Relaxed crystal structures

Ba2P (Fd-3m), relaxed in r2SCAN+rVV10:
{"group": "Fd-3m", "origin": 2, "cell": {"a": 13.292}, "sites": [["Ba", "32e", 0.2394, 0.2394, 0.2394], ["P", "16c", 0, 0, 0]]}

Ba3AlO (Pm-3m), relaxed in r2SCAN+rVV10:
{"group": "Pm-3m", "cell": {"a": 5.442}, "sites": [["Ba", "3c", 0, 0.5, 0.5], ["Al", "1a", 0, 0, 0], ["O", "1b", 0.5, 0.5, 0.5]]}

Ba2SrInO (P4/mmm), relaxed in r2SCAN+rVV10:
{"group": "P4/mmm", "cell": {"a": 5.538, "c": 5.076}, "sites": [["Ba", "2e", 0, 0.5, 0.5], ["Sr", "1c", 0.5, 0.5, 0], ["In", "1a", 0, 0, 0], ["O", "1d", 0.5, 0.5, 0.5]]}

Ba3InO (Pm-3m), relaxed in r2SCAN+rVV10:
{"group": "Pm-3m", "cell": {"a": 5.475}, "sites": [["Ba", "3c", 0, 0.5, 0.5], ["In", "1a", 0, 0, 0], ["O", "1b", 0.5, 0.5, 0.5]]}

Ba6MgSnO2 (Fm-3m), relaxed in r2SCAN+rVV10:
{"group": "Fm-3m", "cell": {"a": 10.991}, "sites": [["Ba", "24d", 0, 0.25, 0.25], ["Mg", "4a", 0, 0, 0], ["Sn", "4b", 0.5, 0.5, 0.5], ["O", "8c", 0.25, 0.25, 0.25]]}

Ba5SrIn2O2 (I4/mmm), relaxed in r2SCAN+rVV10:
{"group": "I4/mmm", "cell": {"a": 7.755, "c": 10.579}, "sites": [["Sr", "2a", 0, 0, 0], ["Ba", "2b", 0, 0, 0.5], ["Ba", "8f", 0.25, 0.25, 0.25], ["In", "4c", 0, 0.5, 0], ["O", "4e", 0, 0, 0.2418]]}

Ba5CaIn2O2 (I4/mmm), relaxed in r2SCAN+rVV10:
{"group": "I4/mmm", "cell": {"a": 7.849, "c": 10.082}, "sites": [["Ca", "2a", 0, 0, 0], ["Ba", "2b", 0, 0, 0.5], ["Ba", "8f", 0.25, 0.25, 0.25], ["In", "4c", 0, 0.5, 0], ["O", "4e", 0, 0, 0.2333]]}

Ba2SrInO (P4/mmm), relaxed in PBEsol:
{"group": "P4/mmm", "cell": {"a": 5.488, "c": 5.03}, "sites": [["Ba", "2e", 0, 0.5, 0.5], ["Sr", "1c", 0.5, 0.5, 0], ["In", "1a", 0, 0, 0], ["O", "1d", 0.5, 0.5, 0.5]]}

Ba2SrSnN (P4/mmm), relaxed in PBEsol:
{"group": "P4/mmm", "cell": {"a": 5.43, "c": 5.22}, "sites": [["Ba", "2e", 0, 0.5, 0.5], ["Sr", "1c", 0.5, 0.5, 0], ["Sn", "1a", 0, 0, 0], ["N", "1d", 0.5, 0.5, 0.5]]}
